Relaxed surfaces of GeSb4Te4 (P-3m1)

Miller indices refer to the conventional cell with roughly a = 4.3 Å, c = 17.4 Å. A slab's termination, or an adsorbate's site, needn't be the most stable one. Unless it was free, the lattice is the bulk crystal's, which may come from another functional.

A (31-42) slab (10 Ge, 40 Sb and 40 Te atoms), relaxed in r2SCAN+D4 with the first 34 atoms held:
90
Lattice="15.422 0 0 -7.1178 17.7544 0 0 0 24.4388" pbc="T T F"
Te 10.084 4.732 10.289
Sb 1.186 8.967 10.438
Sb 7.711 13.364 10.605
Ge -1.186 17.041 10.689
Sb 12.456 2.964 10.772
Sb 3.559 7.361 10.94
Te 10.084 11.596 11.089
Te 14.829 0.903 11.222
Te 1.186 15.305 11.176
Te 5.932 4.613 11.309
Sb -2.966 8.848 11.458
Sb 3.559 13.245 11.626
Ge -5.338 16.922 11.709
Sb 8.304 2.845 11.793
Sb -0.593 7.242 11.96
Te 5.932 11.477 12.109
Te 10.677 0.785 12.242
Te -2.966 15.186 12.196
Te 1.779 4.494 12.33
Sb 8.304 8.729 12.478
Sb -0.593 13.126 12.646
Ge 5.932 16.803 12.73
Sb 4.152 2.726 12.813
Sb 10.677 7.123 12.981
Te 1.779 11.358 13.13
Te 8.304 15.068 13.217
Te 6.525 0.666 13.263
Te 13.049 4.375 13.35
Sb 4.152 8.61 13.499
Sb -4.745 13.007 13.666
Sb 0 2.607 13.834
Ge 1.779 16.684 13.75
Sb 6.525 7.004 14.001
Te -2.373 11.239 14.15
Te 6.954 5.098 7.209
Te 0.46 1.505 7.251
Sb -1.759 9.555 7.639
Sb 9.15 3.498 7.827
Sb 4.711 13.699 7.782
Ge -4.508 17.627 7.842
Te 7.097 12.298 7.94
Te 2.959 5.066 8.05
Sb 0.287 7.63 8.053
Te -1.765 15.719 8.303
Te 11.928 1.413 8.351
Sb 5.195 3.461 8.746
Sb 0.48 13.75 8.695
Ge 7.102 17.64 8.708
Sb 9.5 9.809 8.78
Sb 11.687 7.937 8.867
Te -1.158 5.224 9.014
Te 7.823 1.316 9.137
Te 2.93 11.882 9.11
Sb -3.548 13.711 9.276
Te -5.834 15.642 9.267
Sb 1.07 3.44 9.394
Ge 3.102 17.404 9.684
Sb 7.718 7.811 9.841
Sb 5.333 9.393 9.775
Te -1.175 11.74 9.9
Te 5.27 15.303 10.101
Te 3.529 1.042 10.172
Te 2.441 0.668 14.337
Te 4.182 14.929 14.267
Te 8.886 4.231 14.539
Sb -0.007 8.16 14.598
Sb 2.378 6.578 14.663
Ge -2.508 16.321 14.755
Sb 6.641 12.53 15.044
Te 13.545 0.329 15.172
Sb 11.259 2.259 15.163
Te 4.781 4.089 15.329
Te -0.112 14.655 15.302
Te 8.869 10.747 15.425
Sb 11.446 8.034 15.571
Sb 7.231 2.22 15.744
Sb -1.789 6.162 15.659
Sb 2.516 12.51 15.693
Ge 8.913 16.086 15.731
Te 9.476 0.252 16.136
Te -4.217 14.558 16.087
Sb 7.424 8.341 16.386
Te 4.752 10.905 16.389
Te 0.614 3.673 16.499
Sb -1.439 12.473 16.611
Ge 5.101 16.098 16.597
Sb 2.999 2.272 16.657
Sb 9.469 6.416 16.8
Te 0.757 10.873 17.23
Te 7.25 14.466 17.188

A (10-12) slab (6 Ge, 24 Sb and 24 Te atoms), relaxed in r2SCAN+D4 with the first 20 atoms held:
54
Lattice="8.5546 0 0 0 19.1281 0 0 0 24.5254" pbc="T T F"
Ge 2.139 17.693 10.555
Ge 6.416 17.693 10.555
Te 0 15.678 11.048
Te 4.277 15.678 11.048
Sb 2.139 13.361 11.414
Sb 6.416 13.361 11.414
Te 0 11.315 11.893
Te 4.277 11.315 11.893
Sb 2.139 8.36 11.991
Sb 6.416 8.36 11.991
Sb 0 6.464 12.534
Sb 4.277 6.464 12.534
Te 2.139 3.509 12.632
Te 6.416 3.509 12.632
Sb 0 1.463 13.112
Sb 4.277 1.463 13.112
Te 2.139 18.274 13.478
Te 6.416 18.274 13.478
Ge 0 16.259 13.97
Ge 4.277 16.259 13.97
Ge 0.011 19.051 7.498
Te 2.094 17.343 7.749
Te 6.446 17.316 7.755
Sb 8.52 15.172 8.106
Sb 4.298 14.798 8.216
Te 6.435 12.959 8.276
Te 2.109 12.923 8.492
Sb 8.541 10.189 8.948
Sb 4.289 10.221 8.954
Te -0.001 5.026 9.211
Te 4.276 5.032 9.21
Sb 2.146 8.321 9.159
Sb 6.407 8.293 9.161
Sb 2.138 3.17 9.593
Sb 6.416 3.16 9.585
Te 8.541 0.602 10.17
Te 4.282 0.598 10.31
Te 6.411 14.226 14.215
Te 2.152 14.222 14.355
Sb 0 11.654 14.932
Sb 4.277 11.664 14.941
Te 2.139 9.798 15.314
Te 6.417 9.792 15.315
Sb 4.287 6.531 15.364
Sb 8.547 6.503 15.366
Sb 2.152 4.635 15.578
Sb 6.404 4.603 15.571
Te 0.03 1.901 16.034
Te 4.258 1.865 16.25
Sb 6.395 0.026 16.309
Sb 2.173 18.78 16.419
Te 0.045 16.609 16.776
Te 4.248 16.636 16.77
Ge 2.128 14.901 17.027

A (10-11) slab (3 Ge, 12 Sb and 12 Te atoms), relaxed in r2SCAN+D4:
27
Lattice="4.2773 0 0 2.1386 18.02 0 0 0 26.576" pbc="T T F"
Te 4.277 5.456 6.943
Sb 2.139 3.774 7.797
Te 4.277 1.149 8.876
Sb 2.139 9.818 9.684
Ge 4.277 17.316 9.768
Sb 4.277 7.925 10.213
Te 2.139 4.533 10.56
Te 2.139 15.316 10.635
Sb 4.277 13.238 11.2
Sb 4.277 2.527 11.326
Te 2.139 11.273 12.12
Te 2.139 0.369 12.333
Sb 4.277 8.425 13.026
Ge 2.139 16.497 13.288
Sb 2.139 6.549 13.55
Te 4.277 14.606 14.243
Te 4.277 3.702 14.456
Sb 2.139 12.447 15.25
Sb 2.139 1.736 15.376
Te 2.139 17.678 15.942
Te 4.277 10.441 16.016
Sb 2.139 7.049 16.363
Ge 4.277 15.678 16.808
Sb 4.277 5.156 16.892
Te 2.139 13.825 17.7
Sb 4.277 11.2 18.779
Te 2.139 9.518 19.633

A (10-13) slab (4 Ge, 16 Sb and 16 Te atoms), relaxed in r2SCAN+D4 with the first 18 atoms held:
36
Lattice="4.2773 0 0 2.1386 20.8444 0 0 0 24.2323" pbc="T T F"
Te 2.139 2.562 10.274
Sb 4.277 0.465 10.412
Sb 2.139 7.452 10.437
Te 4.277 18.964 10.394
Ge 2.139 16.895 10.549
Sb 4.277 5.493 10.662
Sb 2.139 12.48 10.686
Te 4.277 14.826 10.705
Te 4.277 10.383 10.824
Te 4.277 0.587 13.408
Te 2.139 16.989 13.528
Sb 4.277 19.335 13.546
Sb 4.277 5.477 13.571
Ge 4.277 14.92 13.683
Sb 2.139 3.518 13.796
Sb 4.277 10.505 13.82
Te 2.139 12.851 13.839
Te 2.139 8.409 13.958
Te 4.277 4.69 7.126
Te 4.277 0.138 7.36
Sb 2.139 2.781 7.377
Sb 2.139 7.772 7.622
Sb 4.277 9.684 7.572
Ge 4.277 19.128 7.605
Sb 4.277 14.657 7.729
Te 2.139 16.805 7.722
Te 2.139 12.482 7.809
Te 4.277 19.333 16.424
Te 4.277 15.01 16.51
Sb 2.139 17.158 16.504
Sb 2.139 3.198 16.61
Ge 2.139 12.687 16.627
Sb 4.277 1.286 16.66
Sb 2.139 8.19 16.856
Te 4.277 10.833 16.872
Te 4.277 6.28 17.107

A (10-16) slab (5 Ge, 20 Sb and 20 Te atoms), relaxed in r2SCAN+D4 with the first 24 atoms held:
45
Lattice="4.2773 0 0 0 28.3719 0 0 0 29.0597" pbc="T T F"
Te 0 1.825 11.745
Te 2.139 12.965 11.879
Sb 2.139 3.849 12.309
Sb 2.139 22.735 12.273
Sb 0 15.172 12.674
Sb 0 24.658 12.71
Te 0 6.056 13.104
Te 2.139 17.196 13.238
Ge 2.139 8.06 13.643
Te 2.139 27.295 14.047
Te 0 10.064 14.182
Sb 0 0.947 14.612
Sb 0 19.833 14.576
Sb 2.139 12.27 14.977
Sb 2.139 21.756 15.012
Te 2.139 3.154 15.406
Te 0 14.294 15.541
Ge 0 5.158 15.945
Te 0 24.394 16.35
Te 2.139 7.162 16.484
Sb 2.139 16.932 16.878
Sb 2.139 26.417 16.914
Sb 0 9.369 17.279
Sb 0 18.854 17.315
Te 0 7.527 7.221
Sb 2.139 9.63 7.851
Te 0 11.734 8.485
Ge 2.139 14 9.303
Te 2.139 4.59 9.461
Te 0 15.81 9.669
Sb 0 6.616 9.904
Sb 2.139 18.318 10.578
Te 2.139 8.899 10.702
Te 0 20.215 10.887
Ge 0 10.969 11.128
Te 0 0.309 17.688
Ge 2.139 2.208 17.994
Te 2.139 11.416 17.983
Te 0 4.299 18.706
Sb 0 14.191 19.022
Sb 2.139 6.364 19.346
Sb 2.139 16.049 19.601
Te 0 8.409 20.01
Sb 2.139 11.106 21.013
Sb 0 12.935 21.586

A (21-33) slab (8 Ge, 32 Sb and 32 Te atoms), relaxed in r2SCAN+D4 with the first 36 atoms held:
72
Lattice="11.3166 0 0 0.8083 18.1284 0 0 0 24.0531" pbc="T T F"
Te 8.083 0.757 9.916
Sb 5.658 2.805 9.924
Te 3.233 4.567 9.864
Sb 9.7 8.893 9.935
Sb 0.808 7.289 10.032
Sb 4.85 13.377 10.043
Ge 11.317 17.155 9.984
Te 7.275 11.615 10.103
Te 2.425 15.425 10.051
Te 10.508 4.243 11.226
Te 4.042 0.433 11.278
Sb 1.617 2.481 11.286
Sb 5.658 8.568 11.297
Ge 7.275 16.831 11.346
Sb 8.083 6.965 11.394
Sb 0.808 13.052 11.405
Te 9.7 15.1 11.413
Te 3.233 11.29 11.465
Te 11.317 0.108 12.64
Sb 8.892 2.157 12.648
Te 6.467 3.919 12.588
Sb 1.617 8.244 12.659
Ge 3.233 16.506 12.708
Sb 4.042 6.641 12.756
Te 10.508 10.966 12.827
Sb 8.083 12.728 12.767
Te 5.658 14.776 12.775
Te 2.425 3.594 13.95
Sb 4.85 1.832 14.01
Sb 8.892 7.92 14.021
Te 8.083 17.913 14.002
Sb 11.317 6.316 14.118
Sb 4.042 12.403 14.129
Te 1.617 14.452 14.137
Ge 10.508 16.182 14.069
Te 6.467 10.642 14.189
Te 11.297 5.247 7.126
Te 4.915 1.47 7.298
Sb 2.223 3.505 7.373
Te 4.174 12.492 7.438
Sb 1.799 14.038 7.543
Te 10.534 16.191 7.462
Ge 7.97 17.815 7.526
Sb 8.561 7.745 7.575
Sb 6.493 9.655 7.61
Te 0.846 1.238 8.404
Te 7.254 5.174 8.383
Sb 9.599 3.524 8.536
Sb 9.02 14.064 8.587
Ge 4.147 17.85 8.635
Sb 4.69 7.764 8.703
Sb 2.318 9.295 8.69
Te 11.367 12.11 8.704
Te 6.54 15.851 8.797
Te 9.649 3.098 15.349
Te 3.969 17.486 15.256
Sb 7.382 5.914 15.363
Sb 5.01 7.445 15.35
Ge 6.361 15.487 15.418
Sb 0.68 1.145 15.466
Sb 11.418 11.685 15.517
Te 8.854 13.971 15.649
Te 2.446 10.035 15.67
Sb 3.207 5.554 16.443
Sb 7.901 1.171 16.51
Sb 1.139 7.464 16.478
Ge 2.538 15.522 16.527
Te 5.526 2.717 16.615
Te 11.29 17.146 16.591
Sb 7.476 11.704 16.68
Te 4.785 13.739 16.755
Te 9.719 9.962 16.927

A (11-23) slab (12 Ge, 48 Sb and 48 Te atoms), relaxed in r2SCAN+D4 with the first 42 atoms held:
108
Lattice="14.8169 0 0 3.7042 18.766 0 0 0 26.3542" pbc="T T F"
Sb 2.469 1.979 11.16
Sb 9.878 1.979 11.16
Sb 6.174 8.277 11.175
Sb 13.582 8.277 11.175
Te 9.878 15.005 11.347
Te 17.286 15.005 11.347
Te 7.408 3.577 11.741
Te 14.817 3.577 11.741
Ge 7.408 16.572 11.917
Ge 14.817 16.572 11.917
Te 3.704 10.802 12.094
Te 11.113 10.802 12.094
Te 4.939 18.14 12.487
Te 12.347 18.14 12.487
Sb 4.939 6.102 12.659
Sb 12.347 6.102 12.659
Sb 8.643 12.4 12.675
Sb 16.052 12.4 12.675
Sb 6.174 1.248 13.169
Sb 13.582 1.248 13.169
Sb 2.469 7.546 13.185
Sb 9.878 7.546 13.185
Te 6.174 14.274 13.357
Te 13.582 14.274 13.357
Te 3.704 2.845 13.751
Te 11.113 2.845 13.751
Ge 3.704 15.841 13.927
Ge 11.113 15.841 13.927
Te 7.408 10.071 14.104
Te 14.817 10.071 14.104
Te 8.643 17.408 14.497
Te 16.052 17.408 14.497
Sb 1.235 5.37 14.669
Sb 8.643 5.37 14.669
Sb 4.939 11.669 14.685
Sb 12.347 11.669 14.685
Sb 2.469 0.517 15.179
Sb 9.878 0.517 15.179
Sb 6.174 6.815 15.195
Sb 13.582 6.815 15.195
Te 9.878 13.543 15.367
Te 17.286 13.543 15.367
Sb 2.408 3.762 7.41
Sb 9.816 3.762 7.41
Te 9.98 16.451 7.434
Te 17.388 16.451 7.434
Te 7.384 5.117 7.738
Te 14.792 5.117 7.738
Te 3.927 12.351 8.066
Te 11.336 12.351 8.066
Ge 7.721 17.828 8.117
Ge 15.129 17.828 8.117
Te 1.376 1.296 8.317
Te 8.784 1.296 8.317
Sb 9.083 13.943 8.646
Sb 16.491 13.943 8.646
Sb 4.784 7.472 8.786
Sb 12.193 7.472 8.786
Sb 6.296 2.884 9.146
Sb 13.704 2.884 9.146
Sb 2.403 8.891 9.137
Sb 9.812 8.891 9.137
Te 6.297 15.806 9.34
Te 13.705 15.806 9.34
Te 3.761 4.582 9.85
Te 11.169 4.582 9.85
Ge 3.814 17.099 9.892
Ge 11.222 17.099 9.892
Te 7.519 11.502 10.131
Te 14.927 11.502 10.131
Te 4.929 0.114 10.545
Te 12.338 0.114 10.545
Sb 5.08 12.955 10.577
Sb 12.489 12.955 10.577
Sb 8.619 6.856 10.672
Sb 16.027 6.856 10.672
Te 7.49 2.181 15.857
Te 14.898 2.181 15.857
Te 3.724 9.208 15.888
Te 11.132 9.208 15.888
Ge 7.291 15.228 15.944
Ge 14.7 15.228 15.944
Te 4.87 16.573 16.526
Te 12.278 16.573 16.526
Sb 4.96 4.605 16.605
Sb 12.368 4.605 16.605
Sb 8.541 10.833 16.628
Sb 15.949 10.833 16.628
Sb 2.502 6 17.159
Sb 9.911 6 17.159
Sb 9.518 18.366 17.18
Sb 16.926 18.366 17.18
Te 6.123 12.28 17.608
Te 13.532 12.28 17.608
Te 3.563 1.188 17.754
Te 10.972 1.188 17.754
Ge 3.446 14.537 17.773
Ge 10.855 14.537 17.773
Te 7.402 8.321 18.124
Te 14.81 8.321 18.124
Sb 1.047 3.856 18.345
Sb 8.455 3.856 18.345
Sb 4.992 9.801 18.396
Sb 12.4 9.801 18.396
Te 8.616 15.948 18.455
Te 16.025 15.948 18.455
Sb 6.267 5.572 18.941
Sb 13.676 5.572 18.941

A (21-32) slab (8 Ge, 32 Sb and 32 Te atoms), relaxed in r2SCAN+D4 with the first 27 atoms held:
72
Lattice="11.3166 0 0 -3.2333 17.8561 0 0 0 25.3024" pbc="T T F"
Ge 3.233 16.978 10.707
Te 5.658 15.258 10.906
Sb 8.083 13.215 11.054
Te -0.808 11.463 11.249
Sb 1.617 8.736 11.288
Te 6.467 4.418 11.548
Sb 4.042 7.144 11.508
Sb 8.892 2.665 11.742
Te 0 0.622 11.89
Ge -0.808 16.758 12.09
Te 1.617 15.038 12.289
Sb 4.042 12.995 12.437
Te 6.467 11.243 12.631
Sb 8.892 8.516 12.671
Te 2.425 4.198 12.93
Sb 0 6.925 12.891
Sb 4.85 2.446 13.125
Te 7.275 0.403 13.273
Ge 6.467 16.539 13.472
Te -2.425 14.819 13.672
Sb 0 12.776 13.82
Te 2.425 11.023 14.014
Sb 4.85 8.297 14.054
Te 9.7 3.978 14.313
Sb 7.275 6.705 14.274
Sb 0.808 2.226 14.507
Te 3.233 0.183 14.656
Te 7.233 5.132 7.365
Sb 2.506 9.669 7.476
Sb 4.665 7.848 7.566
Sb 9.466 3.407 7.738
Te 0.87 1.383 7.824
Te 2.436 15.769 8.245
Ge 0.049 17.35 8.212
Te 7.384 12.109 8.504
Sb 4.992 13.567 8.549
Te 3.253 5.278 8.576
Sb 0.677 7.863 8.735
Sb -1.655 9.476 8.684
Sb 5.511 3.568 8.915
Te 8.133 1.218 8.965
Ge 7.367 17.589 9.341
Sb 0.909 13.761 9.642
Te -1.519 15.559 9.6
Te 3.227 11.595 9.762
Sb 1.691 2.983 10.024
Sb 8.157 7.515 10.046
Sb 5.676 9 9.97
Te -0.816 4.619 10.141
Te 4.045 0.83 10.501
Ge 2.574 16.482 14.928
Te 4.871 14.507 14.99
Sb 3.241 6.145 15.227
Sb 0.937 7.828 15.421
Te -1.579 10.586 15.381
Sb 7.245 12.411 15.367
Te 5.655 3.576 15.744
Te 7.191 17.706 15.96
Sb 8.055 1.737 16.088
Ge -1.708 15.66 16.273
Sb 8.372 7.851 16.642
Sb 3.336 12.006 16.608
Sb -0.841 5.995 16.672
Te 0.656 14.11 16.705
Te 5.707 10.504 16.869
Sb 3.89 1.748 17.043
Te 1.499 3.283 17.05
Ge 5.792 15.787 17.284
Te 3.267 17.513 17.343
Te 7.997 14.047 17.742
Sb -0.554 11.835 17.841
Te 1.765 10.267 18.177

A (21-32) slab (8 Ge, 32 Sb and 32 Te atoms), relaxed in r2SCAN+D4 with the first 27 atoms held:
72
Lattice="11.3166 0 0 -3.2333 17.8561 0 0 0 25.1938" pbc="T T F"
Te -0.808 11.463 10.647
Sb 1.617 8.736 10.686
Te 6.467 4.418 10.946
Sb 4.042 7.144 10.906
Sb 8.892 2.665 11.14
Te 0 0.622 11.288
Ge -0.808 16.758 11.488
Te 1.617 15.038 11.687
Sb 4.042 12.995 11.835
Te 6.467 11.243 12.03
Sb 8.892 8.516 12.069
Te 2.425 4.198 12.329
Sb 0 6.925 12.289
Sb 4.85 2.446 12.523
Te 7.275 0.403 12.671
Ge 6.467 16.539 12.87
Te -2.425 14.819 13.07
Sb 0 12.776 13.218
Te 2.425 11.023 13.412
Sb 4.85 8.297 13.452
Te 9.7 3.978 13.711
Sb 7.275 6.705 13.672
Sb 0.808 2.226 13.906
Te 3.233 0.183 14.054
Ge 2.425 16.319 14.253
Te 4.85 14.599 14.453
Sb 7.275 12.556 14.601
Te 0.671 1.423 7.249
Te 2.493 15.832 7.532
Ge -0.307 17.686 7.51
Te 7.349 11.996 7.869
Sb 4.979 13.635 7.884
Te 3.149 4.901 8.123
Sb -1.599 9.301 8.27
Sb 0.476 7.394 8.416
Sb 5.379 3.234 8.491
Te 8.149 1.149 8.605
Ge 7.272 17.589 8.747
Te -1.496 15.688 8.949
Sb 0.959 13.964 8.956
Te 3.268 11.83 9.24
Sb 5.525 9.012 9.349
Te -0.882 4.934 9.355
Sb 7.923 7.529 9.535
Sb 1.412 3.19 9.564
Te 4.055 1.052 9.813
Ge 3.403 17.051 9.841
Te 5.645 15.157 10.281
Sb 8.098 12.99 10.358
Te -1.621 10.811 14.785
Sb 0.717 7.964 14.893
Sb 3.23 6.528 15.031
Sb 8.021 1.871 15.421
Te 5.603 3.751 15.358
Te 7.227 17.792 15.418
Ge -1.65 15.728 15.641
Sb 3.358 11.889 16.048
Sb -0.808 5.899 16.15
Te 0.748 14.22 16.054
Sb 8.23 7.612 16.209
Te 5.666 10.238 16.335
Sb 4.144 1.559 16.542
Te 1.599 3.404 16.499
Te 3.187 17.56 16.677
Ge 5.865 15.776 16.771
Te 8.027 14.138 17.142
Sb -0.583 11.998 17.211
Sb 4.31 7.784 17.375
Sb 6.441 5.921 17.599
Te 1.648 10.311 17.622
Sb -0.042 1.594 17.919
Te 8.905 2.963 17.979

A (21-31) slab (8 Ge, 32 Sb and 32 Te atoms), relaxed in r2SCAN+D4 with the first 30 atoms held:
72
Lattice="11.3166 0 0 4.0417 17.6906 0 0 0 26.5885" pbc="T T F"
Te 10.508 11.902 11.074
Te 4.042 1.256 11.166
Sb 12.933 9.187 11.327
Ge 10.508 17.247 11.499
Sb 4.042 7.617 11.671
Te 12.933 15.548 11.832
Te 6.467 4.902 11.923
Sb 4.042 13.523 12.139
Sb 8.892 3.17 12.254
Te 6.467 11.791 12.47
Te 11.317 1.145 12.561
Sb 8.892 9.076 12.723
Ge 6.467 17.137 12.894
Sb 11.317 7.507 13.066
Te 8.892 15.437 13.228
Te 2.425 4.791 13.319
Sb 11.317 13.412 13.535
Sb 4.85 3.06 13.65
Te 13.742 11.681 13.866
Te 7.275 1.035 13.957
Sb 4.85 8.965 14.118
Ge 13.742 17.026 14.29
Sb 7.275 7.396 14.462
Te 4.85 15.326 14.623
Te 9.7 4.68 14.715
Sb 7.275 13.301 14.931
Sb 0.808 2.949 15.045
Te 9.7 11.57 15.261
Te 3.233 0.924 15.353
Sb 12.125 8.854 15.514
Sb 2.49 9.932 7.545
Te 7.224 5.272 7.668
Sb 4.601 8.03 7.714
Sb 9.464 3.606 8.199
Te 0.911 1.581 8.448
Sb 11.94 8.203 8.837
Sb 9.638 9.858 8.75
Te 3.262 5.522 8.925
Ge 7.27 17.463 8.993
Te 9.737 15.835 9.145
Sb 5.535 3.829 9.371
Te 8.131 1.492 9.501
Te 3.292 12.015 9.54
Sb 12.219 13.677 9.581
Sb 5.652 9.349 9.997
Ge 10.604 0.075 10.069
Sb 8.149 7.916 10.204
Te 10.498 5.009 10.501
Te 5.724 15.741 10.474
Sb 1.679 3.374 10.584
Sb 8.162 13.994 10.717
Sb 3.118 7.123 15.54
Ge 9.872 17.084 15.8
Te 12.157 15.205 16.044
Te 5.605 4.447 16.146
Sb 3.215 13.107 16.534
Te 10.41 0.729 16.647
Sb 8.056 2.646 16.567
Te 5.722 11.398 16.709
Sb 7.981 8.004 17.119
Ge 5.559 16.413 17.138
Sb 10.594 7.347 17.393
Te 1.446 4.249 17.476
Sb 3.845 2.73 17.59
Te 7.992 14.958 17.579
Sb 10.626 12.747 17.769
Te 6.489 0.67 18.078
Te 13.004 11.285 18.141
Ge 13.021 16.677 18.211
Te 3.981 14.914 18.739
Sb 6.762 12.82 18.98
Te 8.993 11.155 19.404

A (21-32) slab (8 Ge, 32 Sb and 32 Te atoms), relaxed in r2SCAN+D4:
72
Lattice="11.3166 0 0 -3.2333 17.8561 0 0 0 25.1221" pbc="T T F"
Te 2.931 5.16 7.062
Sb 0.878 7.057 7.255
Te 8.081 1.194 7.466
Sb 5.813 2.901 7.557
Sb 5.625 8.464 8.037
Te -1.566 15.51 8.005
Ge 7.441 17.036 7.986
Sb 1.139 13.225 8.247
Te 3.493 11.629 8.307
Te -0.89 4.938 8.403
Sb 8.254 7.904 8.408
Te 4.074 1.018 8.717
Sb 1.458 3.328 8.661
Ge 3.291 17.313 9.087
Sb 8.251 13.36 9.273
Te 5.744 15.31 9.257
Sb 1.632 8.521 9.626
Te -0.703 11.501 9.597
Te 6.512 4.405 9.906
Sb 9.024 2.629 10.028
Sb 4.107 7.106 10.018
Te -0.009 0.645 10.268
Te 1.635 14.923 10.523
Ge -0.718 16.471 10.536
Sb 4.197 12.654 10.832
Sb 8.892 8.415 11.095
Te 6.618 11.153 11.069
Te 2.343 4.251 11.309
Sb 0.002 6.85 11.337
Sb 4.836 2.549 11.474
Te 7.233 0.434 11.575
Ge 6.429 16.487 11.679
Te -2.446 14.718 11.899
Sb 0.071 12.721 12.22
Sb 4.892 8.353 12.476
Te 2.448 10.973 12.473
Te 9.677 4.029 12.649
Sb 7.233 6.649 12.646
Sb 0.737 2.28 12.902
Te 3.254 0.284 13.223
Ge 2.463 16.371 13.444
Te 4.891 14.567 13.547
Sb 7.289 12.453 13.648
Sb 0.806 8.152 13.785
Te -1.535 10.75 13.813
Sb 3.233 6.587 14.027
Te 5.507 3.849 14.054
Sb 7.928 2.348 14.29
Te 10.49 0.079 14.599
Ge -1.707 16.387 14.586
Te 0.817 14.357 14.854
Sb 8.018 7.895 15.104
Sb 3.101 12.373 15.094
Te 5.613 10.597 15.216
Te 1.512 3.501 15.526
Sb -0.824 6.481 15.496
Sb 3.874 1.642 15.849
Te 3.147 17.548 15.866
Ge 5.601 15.545 16.035
Te 8.051 13.983 16.405
Sb -0.649 11.674 16.461
Sb 3.871 7.098 16.714
Te 1.698 10.064 16.72
Te 8.632 3.373 16.815
Sb 10.986 1.777 16.875
Sb 6.5 6.538 17.085
Ge 1.451 15.822 17.136
Te -0.859 17.348 17.117
Sb 6.312 12.101 17.565
Te 4.044 13.807 17.656
Sb -0.07 7.945 17.867
Te 9.194 9.842 18.06

A (11-23) slab (12 Ge, 48 Sb and 48 Te atoms), relaxed in r2SCAN+D4 with the first 42 atoms held:
108
Lattice="14.8169 0 0 3.7042 18.766 0 0 0 26.3386" pbc="T T F"
Te 3.704 4.308 10.983
Te 11.113 4.308 10.983
Ge 3.704 17.304 11.16
Ge 11.113 17.304 11.16
Te 7.408 11.533 11.336
Te 14.817 11.533 11.336
Te 4.939 0.105 11.73
Te 12.347 0.105 11.73
Sb 8.643 6.833 11.902
Sb 16.052 6.833 11.902
Sb 4.939 13.131 11.917
Sb 12.347 13.131 11.917
Sb 2.469 1.979 12.412
Sb 9.878 1.979 12.412
Sb 6.174 8.277 12.427
Sb 13.582 8.277 12.427
Te 9.878 15.005 12.599
Te 17.286 15.005 12.599
Te 7.408 3.577 12.993
Te 14.817 3.577 12.993
Ge 7.408 16.572 13.169
Ge 14.817 16.572 13.169
Te 3.704 10.802 13.346
Te 11.113 10.802 13.346
Te 4.939 18.14 13.739
Te 12.347 18.14 13.739
Sb 4.939 6.102 13.911
Sb 12.347 6.102 13.911
Sb 8.643 12.4 13.927
Sb 16.052 12.4 13.927
Sb 6.174 1.248 14.421
Sb 13.582 1.248 14.421
Sb 2.469 7.546 14.437
Sb 9.878 7.546 14.437
Te 6.174 14.274 14.609
Te 13.582 14.274 14.609
Te 3.704 2.845 15.003
Te 11.113 2.845 15.003
Ge 3.704 15.841 15.179
Ge 11.113 15.841 15.179
Te 7.408 10.071 15.356
Te 14.817 10.071 15.356
Te 14.992 13.132 7.336
Te 7.557 13.159 7.329
Ge 14.725 0.15 7.372
Te 12.494 1.634 7.713
Te 4.989 1.588 7.822
Sb 5.219 14.474 8.024
Sb 12.658 14.512 7.99
Sb 15.842 7.817 8.147
Sb 8.585 7.949 8.069
Sb 2.648 3.309 8.486
Sb 6.332 9.555 8.537
Sb 9.725 3.65 8.564
Sb 13.704 9.584 8.608
Te 17.391 16.667 8.581
Te 14.824 5.115 8.724
Te 9.971 16.543 8.651
Te 7.371 5.22 8.916
Ge 7.792 18.161 9.145
Ge 15.14 18.283 9.141
Te 11.212 12.38 9.201
Te 3.78 12.292 9.267
Te 8.724 1.139 9.514
Te 1.274 0.981 9.678
Sb 8.778 14.046 9.768
Sb 4.951 7.522 9.932
Sb 12.321 7.516 9.947
Sb 16.085 13.8 9.868
Sb 6.214 2.748 10.308
Sb 13.635 2.897 10.319
Sb 2.465 8.914 10.367
Sb 9.867 8.956 10.422
Te 6.15 15.672 10.544
Te 13.619 15.715 10.541
Te 8.606 17.429 15.797
Te 16.075 17.473 15.795
Sb 8.654 5.423 15.917
Sb 1.24 5.465 15.972
Sb 4.886 11.482 16.02
Sb 12.307 11.63 16.03
Sb 6.2 6.863 16.391
Sb 13.57 6.856 16.407
Sb 2.436 0.578 16.471
Sb 9.743 0.333 16.571
Te 17.247 13.398 16.66
Te 9.797 13.24 16.824
Te 7.31 1.999 17.137
Te 14.741 2.087 17.071
Ge 7.086 14.861 17.198
Ge 14.434 14.984 17.193
Te 11.15 9.159 17.423
Te 3.697 9.264 17.615
Sb 4.818 4.795 17.73
Te 12.255 16.602 17.688
Sb 12.189 4.823 17.802
Sb 8.796 10.729 17.775
Te 4.835 16.478 17.758
Sb 15.874 11.07 17.853
Sb 2.679 6.562 18.191
Sb 9.936 6.43 18.27
Sb 9.567 18.632 18.348
Sb 17.007 18.671 18.315
Te 13.533 12.791 18.517
Te 6.027 12.745 18.626
Te 3.53 1.246 19.002
Te 10.964 1.22 19.01
Ge 3.796 14.229 18.967
